Relaxed structures: ScHfPt

In ScHfPt, one Pt atom in 8 was replaced by Fe or Ni. All runs used one cell of 24 atoms, in which the atoms and the lattice relaxed.

ScHfPt (Pnma), relaxed in r2SCAN:
{"group": "Pnma", "cell": {"a": 6.645, "b": 4.604, "c": 8.023}, "sites": [["Hf", "4c", 0.1514, 0.25, 0.5813], ["Pt", "4c", 0.2435, 0.75, 0.4097], ["Sc", "4c", 0.0142, 0.25, 0.1799]]}

ScHfPt (Pnma), relaxed in PBEsol:
{"group": "Pnma", "cell": {"a": 6.58, "b": 4.555, "c": 7.997}, "sites": [["Hf", "4c", 0.1536, 0.25, 0.5812], ["Pt", "4c", 0.2446, 0.75, 0.4095], ["Sc", "4c", 0.0132, 0.25, 0.1811]]}

ScHfPt (Pnma), relaxed in r2SCAN+rVV10:
{"group": "Pnma", "cell": {"a": 6.605, "b": 4.589, "c": 8.01}, "sites": [["Hf", "4c", 0.1524, 0.25, 0.5813], ["Pt", "4c", 0.2441, 0.75, 0.4096], ["Sc", "4c", 0.0138, 0.25, 0.1808]]}

ScHfPt (Pnma), relaxed in HSE06:
{"group": "Pnma", "cell": {"a": 6.598, "b": 4.639, "c": 8.046}, "sites": [["Hf", "4c", 0.1509, 0.75, 0.5807], ["Pt", "4c", 0.245, 0.25, 0.4093], ["Sc", "4c", 0.0157, 0.75, 0.1807]]}

Fe substituting for Pt in ScHfPt (Pnma), 1 in 8, relaxed in r2SCAN:
24
Lattice="-6.6278 4.562 0.0175 6.6278 4.562 -0.0175 0.0211 -4.562 -8.0106" pbc="T T T"
Hf 4.33 1.14 -7.376
Pt -4.877 1.14 -7.251
Hf -2.229 1.14 -7.274
Pt 1.697 1.14 -7.304
Sc -0.077 -1.15 -6.56
Sc -0.077 3.431 -6.56
Sc -3.379 3.376 -5.406
Sc 3.249 3.467 -5.424
Pt 5.02 1.14 -4.762
Fe -1.624 1.14 -4.661
Hf 0.879 1.14 -4.683
Hf 1.009 5.702 -4.64
Hf -1.011 -1.071 -3.405
Hf -1.011 3.352 -3.405
Pt -5.004 3.433 -3.253
Pt 1.624 3.41 -3.27
Sc -3.148 1.14 -2.615
Sc 3.395 1.14 -2.605
Sc 0.078 5.702 -1.467
Sc 0.103 1.14 -1.45
Pt -1.68 3.408 -0.727
Hf 2.334 3.42 -0.65
Pt 4.948 3.435 -0.745
Hf -4.294 3.423 -0.633

Fe substituting for Pt in ScHfPt (Pnma), 1 in 8, relaxed in PBEsol:
24
Lattice="-6.5661 4.5149 0.0189 6.5661 4.5149 -0.0189 0.0227 -4.5149 -7.9729" pbc="T T T"
Pt 1.678 1.129 -7.266
Hf 4.305 1.129 -7.345
Pt -4.831 1.129 -7.212
Hf -2.187 1.129 -7.231
Sc -0.067 -1.142 -6.521
Sc -0.067 3.399 -6.521
Sc -3.344 3.341 -5.394
Sc 3.222 3.431 -5.413
Hf 0.886 1.129 -4.66
Pt 4.966 1.129 -4.737
Fe -1.613 1.129 -4.639
Hf 1.011 5.644 -4.617
Hf -1.014 -1.061 -3.39
Hf -1.014 3.318 -3.39
Pt 1.616 3.373 -3.258
Pt -4.95 3.399 -3.239
Sc -3.129 1.129 -2.591
Sc 3.358 1.129 -2.58
Sc 0.069 5.644 -1.471
Sc 0.096 1.129 -1.45
Pt -1.657 3.376 -0.726
Pt 4.909 3.397 -0.745
Hf -4.268 3.388 -0.629
Hf 2.298 3.384 -0.648

Fe substituting for Pt in ScHfPt (Pnma), 1 in 8, relaxed in r2SCAN+rVV10:
24
Lattice="-6.5896 4.5466 0.018 6.5896 4.5466 -0.018 0.0217 -4.5466 -7.9954" pbc="T T T"
Hf 4.312 1.137 -7.364
Hf -2.206 1.137 -7.258
Pt 1.684 1.137 -7.289
Pt -4.851 1.137 -7.236
Sc -0.073 -1.148 -6.54
Sc -0.073 3.421 -6.54
Sc -3.358 3.367 -5.404
Sc 3.231 3.453 -5.422
Pt 4.987 1.137 -4.752
Fe -1.622 1.137 -4.654
Hf 0.88 1.137 -4.675
Hf 1.009 5.683 -4.631
Hf -1.012 -1.067 -3.399
Hf -1.012 3.34 -3.399
Pt 1.618 3.398 -3.264
Pt -4.972 3.421 -3.246
Sc -3.136 1.137 -2.601
Sc 3.375 1.137 -2.591
Sc 0.102 1.137 -1.453
Sc 0.075 5.683 -1.473
Pt -1.665 3.397 -0.728
Pt 4.925 3.422 -0.746
Hf -4.275 3.412 -0.63
Hf 2.315 3.408 -0.648

Fe substituting for Pt in ScHfPt (Pnma), 1 in 8, relaxed in HSE06:
24
Lattice="-6.5925 4.6087 0.02 6.5925 4.6087 -0.02 0.0241 -4.6087 -8.0097" pbc="T T T"
Hf 4.304 1.152 -7.381
Pt -4.846 1.152 -7.251
Hf -2.209 1.152 -7.277
Pt 1.677 1.152 -7.307
Sc -0.074 -1.177 -6.561
Sc -0.074 3.482 -6.561
Sc -3.366 3.41 -5.401
Sc 3.226 3.503 -5.421
Pt 4.987 1.152 -4.763
Hf 0.849 1.152 -4.689
Fe -1.648 1.152 -4.643
Hf 0.993 5.761 -4.637
Hf -1.006 -1.078 -3.405
Hf -1.006 3.382 -3.405
Pt 1.615 3.445 -3.271
Pt -4.978 3.468 -3.251
Sc -3.118 1.152 -2.62
Sc 3.383 1.152 -2.603
Sc 0.096 5.761 -1.474
Sc 0.125 1.152 -1.448
Pt -1.658 3.442 -0.725
Pt 4.934 3.472 -0.745
Hf -4.255 3.454 -0.629
Hf 2.338 3.459 -0.649

Ni substituting for Pt in ScHfPt (Pnma), 1 in 8, relaxed in r2SCAN:
24
Lattice="-6.6212 4.5908 0.0066 6.6212 4.5908 -0.0066 0.008 -4.5908 -7.982" pbc="T T T"
Hf 4.323 1.148 -7.352
Pt 1.688 1.148 -7.264
Pt -4.879 1.148 -7.239
Hf -2.243 1.148 -7.231
Sc -0.08 -1.167 -6.543
Sc -0.08 3.462 -6.543
Sc 3.207 3.413 -5.433
Sc -3.415 3.473 -5.426
Ni -1.588 1.148 -4.674
Pt 5.014 1.148 -4.725
Hf 0.904 1.148 -4.649
Hf 1.013 5.739 -4.625
Hf -1.023 -1.104 -3.373
Hf -1.023 3.399 -3.373
Pt 1.611 3.432 -3.273
Pt -5.011 3.454 -3.266
Sc -3.18 1.148 -2.591
Sc 3.405 1.148 -2.568
Sc 0.101 1.148 -1.442
Sc 0.073 5.739 -1.449
Pt -1.686 3.447 -0.721
Hf 2.326 3.439 -0.653
Pt 4.935 3.439 -0.727
Hf -4.296 3.448 -0.646

Ni substituting for Pt in ScHfPt (Pnma), 1 in 8, relaxed in PBEsol:
24
Lattice="-6.5599 4.5412 0.0059 6.5599 4.5412 -0.0059 0.0071 -4.5412 -7.9515" pbc="T T T"
Hf 4.293 1.135 -7.324
Pt -4.836 1.135 -7.21
Hf -2.205 1.135 -7.202
Pt 1.664 1.135 -7.237
Sc -0.072 -1.157 -6.509
Sc -0.072 3.428 -6.509
Sc -3.375 3.434 -5.415
Sc 3.185 3.378 -5.42
Ni -1.584 1.135 -4.659
Pt 4.96 1.135 -4.706
Hf 0.908 1.135 -4.632
Hf 1.017 5.676 -4.605
Hf -1.028 -1.089 -3.362
Hf -1.028 3.359 -3.362
Pt -4.959 3.418 -3.254
Pt 1.6 3.394 -3.26
Sc -3.162 1.135 -2.568
Sc 3.365 1.135 -2.549
Sc 0.066 5.676 -1.456
Sc 0.095 1.135 -1.441
Pt -1.663 3.411 -0.72
Pt 4.897 3.401 -0.726
Hf -4.269 3.41 -0.643
Hf 2.29 3.401 -0.649

Ni substituting for Pt in ScHfPt (Pnma), 1 in 8, relaxed in r2SCAN+rVV10:
24
Lattice="-6.5813 4.5756 0.0069 6.5813 4.5756 -0.0069 0.0083 -4.5756 -7.9696" pbc="T T T"
Pt 1.674 1.144 -7.253
Hf 4.303 1.144 -7.341
Pt -4.852 1.144 -7.227
Hf -2.22 1.144 -7.217
Sc -0.075 -1.165 -6.526
Sc -0.075 3.453 -6.526
Sc 3.19 3.402 -5.431
Sc -3.391 3.461 -5.424
Ni -1.585 1.144 -4.668
Pt 4.98 1.144 -4.717
Hf 0.902 1.144 -4.643
Hf 1.014 5.719 -4.617
Hf -1.024 -1.099 -3.368
Hf -1.024 3.387 -3.368
Pt -4.976 3.443 -3.261
Pt 1.605 3.42 -3.267
Sc -3.165 1.144 -2.578
Sc 3.382 1.144 -2.557
Sc 0.07 5.719 -1.455
Sc 0.098 1.144 -1.446
Pt -1.672 3.436 -0.72
Hf 2.306 3.427 -0.652
Pt 4.91 3.427 -0.727
Hf -4.275 3.436 -0.645

Ni substituting for Pt in ScHfPt (Pnma), 1 in 8, relaxed in HSE06:
24
Lattice="-6.5745 4.6277 0.0091 6.5745 4.6277 -0.0091 0.0109 -4.6277 -8.0065" pbc="T T T"
Hf 4.293 1.157 -7.383
Pt -4.851 1.157 -7.253
Hf -2.226 1.157 -7.26
Pt 1.667 1.157 -7.277
Sc -0.082 -1.184 -6.562
Sc -0.082 3.498 -6.562
Sc 3.174 3.432 -5.462
Sc -3.4 3.509 -5.453
Ni -1.585 1.157 -4.684
Hf 0.886 1.157 -4.658
Pt 4.973 1.157 -4.744
Hf 1.003 5.785 -4.634
Hf -1.01 -1.119 -3.38
Hf -1.01 3.433 -3.38
Pt -4.961 3.48 -3.275
Pt 1.614 3.462 -3.284
Sc -3.146 1.157 -2.589
Sc 3.393 1.157 -2.572
Sc 0.109 1.157 -1.451
Sc 0.081 5.785 -1.456
Pt -1.667 3.475 -0.725
Hf 2.313 3.467 -0.654
Pt 4.908 3.466 -0.734
Hf -4.262 3.475 -0.645
